Relaxed structures from a DFT study of an O vacancy in amorphous Ga2O3

They can include metastable forms and reference structures, such as a clean host or a free molecule. Learned potentials proposed many of the starting structures, and made any amorphous part.

A periodic cell (Ga72O107), relaxed in HSE06:
179
Lattice="12.8044 0 0 0 12.8044 0 0 0 12.8044" pbc="T T T"
Ga 0.443 2.996 0.064
O 8.532 9.372 0.056
O 0.161 11.78 0.059
Ga 7.962 1.889 0.182
O 10.274 12.112 0.209
Ga 2.915 7.616 0.3
O 6.201 1.299 0.353
O 11.535 2.103 0.46
O 5.332 11.084 0.45
Ga 1.866 12.671 0.513
O 11.795 8.831 0.717
Ga 11.719 0.279 0.786
O 3.686 2.538 0.837
O 4.378 6.373 0.811
Ga 8.731 11.149 0.787
Ga 7.298 5.035 1.072
Ga 9.944 8.627 1.057
O 4.014 8.916 1.09
Ga 12.597 7.24 1.217
O 2.463 11.022 1.295
O 1.585 7.353 1.511
Ga 5.322 2.365 1.644
O 0.931 3.448 1.838
O 6.884 6.697 1.788
O 8.524 1.652 1.932
Ga 5.152 7.663 1.941
O 5.918 4.117 1.957
O 1.997 0.771 2.147
O 7.417 11.791 2.063
O 9.662 10.179 2.174
Ga 5.918 10.748 2.171
O 8.903 4.655 2.252
O 11.777 5.897 2.327
Ga 2.426 2.542 2.545
O 12.15 0.15 2.595
O 6.356 9.026 2.633
O 9.49 7.612 2.702
Ga 0.352 4.784 2.907
Ga 9.076 3.008 3.043
Ga 10.084 5.899 3.043
Ga 7.686 7.78 2.997
Ga 2.954 10.649 2.968
Ga 7.588 0.496 3.215
O 5.792 1.445 3.198
Ga 4.746 4.927 3.197
O 4.614 11.446 3.299
O 3.629 3.559 3.39
Ga 1.687 7.739 3.391
O 12.789 8.394 3.378
O 4.626 6.762 3.567
Ga 0.939 0.34 3.703
O 1.599 5.911 3.674
O 3.037 8.959 3.731
O 9.335 12.539 3.788
Ga 10.944 0.541 3.919
O 10.606 2.382 3.934
Ga 9.511 10.685 3.892
O 1.834 11.555 4.157
O 1.682 1.914 4.394
O 7.906 2.34 4.381
O 0.003 4.186 4.59
O 5.866 4.421 4.701
O 10.108 5.121 4.693
O 7.423 7.204 4.737
Ga 4.95 12.7 4.651
O 6.787 12.515 4.783
Ga 12.175 9.174 4.861
Ga 5.998 2.587 4.964
O 8.135 10.108 5.043
O 10.921 10.534 5.041
O 12.303 0.259 5.132
Ga 4.016 7.913 5.096
Ga 11.375 3.388 5.345
Ga 1.027 5.817 5.472
O 4.666 1.487 5.58
Ga 6.412 5.86 5.64
O 5.45 9.195 5.579
O 2.275 7.354 5.693
Ga 7.215 8.697 5.831
Ga 2.08 10.926 5.881
Ga 1.55 2.791 6.006
O 10.949 8.2 5.978
O 0.732 9.59 6.007
Ga 8.59 2.031 6.086
Ga 7.723 11.658 6.146
O 3.931 11.937 6.133
Ga 9.327 5.095 6.343
O 2.036 4.57 6.421
O 4.983 6.741 6.356
O 8.919 0.305 6.471
O 9.85 3.285 6.49
O 12.572 2.769 6.708
Ga 11.952 6.776 6.681
O 3.134 9.612 6.708
O 7.005 2.635 6.782
Ga 12.314 12.418 6.84
O 7.691 5.583 6.919
Ga 10.482 9.723 6.974
Ga 4.834 10.259 7.008
O 1.298 12.049 7.154
Ga 3.91 0.721 7.255
Ga 1.699 8.422 7.291
O 2.552 1.989 7.399
O 6.29 11.368 7.36
O 10.589 5.758 7.493
O 7.768 8.267 7.53
O 8.936 10.836 7.497
O 11.706 10.913 7.688
O 11.175 0.674 7.884
O 0.05 7.695 8.022
Ga 2.519 5.247 8.081
Ga 4.701 7.284 8.096
Ga 9.523 12.603 8.24
O 2.901 7.024 8.312
O 5.344 0.937 8.423
Ga 11.974 2.273 8.403
Ga 6.791 2.059 8.515
O 3.899 4.075 8.511
O 5.101 9.003 8.524
Ga 7.663 6.669 8.654
O 10.332 9.136 8.802
Ga 8.455 9.463 8.947
Ga 1.724 11.331 8.862
O 3.2 12.418 8.947
O 7.922 0.584 8.97
O 1.792 9.483 9.004
Ga 2.307 2.749 9.137
O 5.845 6.216 9.103
Ga 6.476 12.159 9.1
Ga 10.375 5.028 9.197
O 0.696 1.769 9.348
O 10.782 3.267 9.336
O 1.428 4.448 9.339
O 8.562 5.249 9.446
Ga 11.455 10.66 9.545
Ga 5.253 4.471 9.607
O 6.723 3.375 9.808
Ga 12.295 7.799 9.785
O 7.057 10.463 9.804
O 9.931 11.7 9.888
O 8.181 7.915 10.005
O 0.306 11.765 9.961
O 11.189 6.354 10.174
Ga 5.599 9.387 10.328
Ga 3.794 0.326 10.533
O 1.03 7.066 10.51
Ga 2.408 8.506 10.494
O 3.402 2.169 10.568
O 5.541 12.572 10.687
Ga 0.26 0.633 10.753
O 12.063 9.407 10.779
O 11.296 0.979 10.868
O 3.932 9.871 10.889
Ga 7.957 4.426 11.062
Ga 0.818 5.254 11.058
Ga 9.663 0.005 11.36
Ga 10.789 2.742 11.419
O 12.381 3.796 11.436
O 4.731 4.67 11.358
O 3.464 7.207 11.362
O 9.068 1.763 11.566
O 9.8 4.396 11.601
O 6.07 8.175 11.644
Ga 7.941 7.796 11.847
Ga 5.172 6.474 11.899
Ga 3.496 3.429 12.035
O 7.134 5.942 12.007
Ga 10.754 5.926 11.958
O 3.097 12.261 11.988
O 1.91 4.27 12.221
O 1.788 9.231 12.179
O 7.974 12.176 12.183
O 1.135 1.324 12.256
Ga 0.086 9.952 12.404
Ga 6.188 12.421 12.381
O 12.444 6.105 12.587
O 7.509 3.624 12.701
O 9.57 7.093 12.727
Ga 3.599 10.44 12.658
